Relaxed surfaces of PrMg2Cu9 (P63/mmc)

Miller indices refer to the conventional cell with roughly a = 5.0 Å, c = 16.0 Å. A slab's termination, or an adsorbate's site, needn't be the most stable one. Unless it was free, the lattice is the bulk crystal's, which may come from another functional.

A (10-10) slab (36 Cu, 8 Mg and 4 Pr atoms), relaxed in RPBE:
48
Lattice="5.1419 0 0 0 16.4301 0 0 0 23.0042" pbc="T T F"
Pr 0 12.323 7.815
Cu 0 4.108 7.861
Cu 2.571 10.265 7.87
Cu 2.571 14.381 7.87
Mg 0 8.716 7.968
Mg 0 15.929 7.968
Cu 1.236 1.992 8.593
Cu 3.905 1.992 8.593
Cu 1.236 6.223 8.593
Cu 3.905 6.223 8.593
Cu 2.571 4.108 8.886
Cu 2.571 0.002 9.303
Cu 2.571 8.213 9.303
Cu 2.571 12.323 9.297
Cu 1.269 10.235 10.058
Cu 3.873 10.235 10.058
Cu 1.269 14.41 10.058
Cu 3.873 14.41 10.058
Cu 2.571 2.068 10.744
Pr 0 4.108 10.69
Cu 2.571 6.147 10.744
Cu 0 12.323 10.694
Mg 0 0.549 10.819
Mg 0 7.666 10.819
Mg 2.571 8.764 12.186
Mg 2.571 15.881 12.186
Cu 2.571 4.108 12.311
Cu 0 10.283 12.26
Pr 2.571 12.323 12.314
Cu 0 14.362 12.26
Cu 1.302 2.02 12.946
Cu 3.84 2.02 12.946
Cu 1.302 6.195 12.946
Cu 3.84 6.195 12.946
Cu 0 4.108 13.707
Cu 0 8.217 13.701
Cu 0 16.428 13.701
Cu 0 12.323 14.118
Cu 1.335 10.207 14.411
Cu 3.807 10.207 14.411
Cu 1.335 14.438 14.411
Cu 3.807 14.438 14.411
Mg 2.571 0.501 15.036
Mg 2.571 7.714 15.036
Cu 0 2.05 15.134
Cu 0 6.166 15.134
Cu 2.571 12.323 15.143
Pr 2.571 4.108 15.189

A (10-10) slab with H added as an adsorbate (36 Cu, 1 H, 8 Mg and 4 Pr atoms), relaxed in RPBE with the first 24 atoms held:
49
Lattice="5.1419 0 0 0 16.4301 0 0 0 23.0042" pbc="T T F"
Cu 0 4.108 6.611
Cu 2.571 10.265 6.62
Pr 0 12.323 6.565
Cu 2.571 14.381 6.62
Mg 0 8.716 6.718
Mg 0 15.929 6.718
Cu 1.236 1.992 7.343
Cu 3.905 1.992 7.343
Cu 1.236 6.223 7.343
Cu 3.905 6.223 7.343
Cu 2.571 4.108 7.636
Cu 2.571 12.323 8.047
Cu 2.571 0.002 8.053
Cu 2.571 8.213 8.053
Cu 1.269 10.235 8.808
Cu 3.873 10.235 8.808
Cu 1.269 14.41 8.808
Cu 3.873 14.41 8.808
Pr 0 4.108 9.44
Cu 0 12.323 9.444
Cu 2.571 2.068 9.494
Cu 2.571 6.147 9.494
Mg 0 0.549 9.569
Mg 0 7.666 9.569
Mg 2.562 8.739 10.943
Mg 2.568 15.885 10.93
Cu 5.131 10.297 11.003
Cu 5.138 14.357 11.007
Cu 2.574 4.108 11.06
Pr 2.574 12.32 11.05
Cu 1.281 6.197 11.619
Cu 1.299 2.029 11.696
Cu 3.835 2.017 11.69
Cu 3.832 6.189 11.785
Cu 5.139 0 12.447
Cu 5.119 4.11 12.447
Cu 5.113 8.219 12.411
Cu 5.136 12.31 12.856
Cu 1.323 10.188 13.152
Cu 3.793 10.19 13.161
Cu 1.328 14.434 13.155
Cu 3.803 14.434 13.155
Mg 2.564 0.506 13.78
Mg 2.539 7.681 13.802
Cu 5.134 2.062 13.871
Cu 0.122 6.184 13.919
Cu 2.563 12.314 13.882
Pr 2.523 4.161 13.965
H 1.463 6.185 14.923

A (10-10) slab with H added as an adsorbate (36 Cu, 1 H, 8 Mg and 4 Pr atoms), relaxed in RPBE with the first 24 atoms held:
49
Lattice="5.1419 0 0 0 16.4301 0 0 0 23.0042" pbc="T T F"
Cu 0 4.108 6.611
Cu 2.571 10.265 6.62
Pr 0 12.323 6.565
Cu 2.571 14.381 6.62
Mg 0 8.716 6.718
Mg 0 15.929 6.718
Cu 1.236 1.992 7.343
Cu 3.905 1.992 7.343
Cu 1.236 6.223 7.343
Cu 3.905 6.223 7.343
Cu 2.571 4.108 7.636
Cu 2.571 12.323 8.047
Cu 2.571 0.002 8.053
Cu 2.571 8.213 8.053
Cu 1.269 10.235 8.808
Cu 3.873 10.235 8.808
Cu 1.269 14.41 8.808
Cu 3.873 14.41 8.808
Pr 0 4.108 9.44
Cu 0 12.323 9.444
Cu 2.571 2.068 9.494
Cu 2.571 6.147 9.494
Mg 0 0.549 9.569
Mg 0 7.666 9.569
Mg 2.571 8.762 10.929
Mg 2.571 15.899 10.919
Cu 0 10.303 11.001
Cu 0 14.371 11.003
Cu 2.571 4.106 11.081
Pr 2.571 12.338 11.051
Cu 1.305 2.005 11.674
Cu 3.837 2.005 11.674
Cu 1.307 6.205 11.694
Cu 3.835 6.205 11.694
Cu 0 4.12 12.411
Cu 0 8.235 12.418
Cu 0 0.007 12.47
Cu 0 12.325 12.842
Cu 1.336 10.215 13.15
Cu 3.806 10.215 13.15
Cu 1.335 14.432 13.152
Cu 3.806 14.432 13.152
Mg 2.571 0.493 13.762
Mg 2.571 7.717 13.778
Cu 0 2.056 13.865
Cu 0 6.22 13.861
Cu 2.571 12.321 13.889
Pr 2.571 4.078 13.962
H 0 3.647 14.427
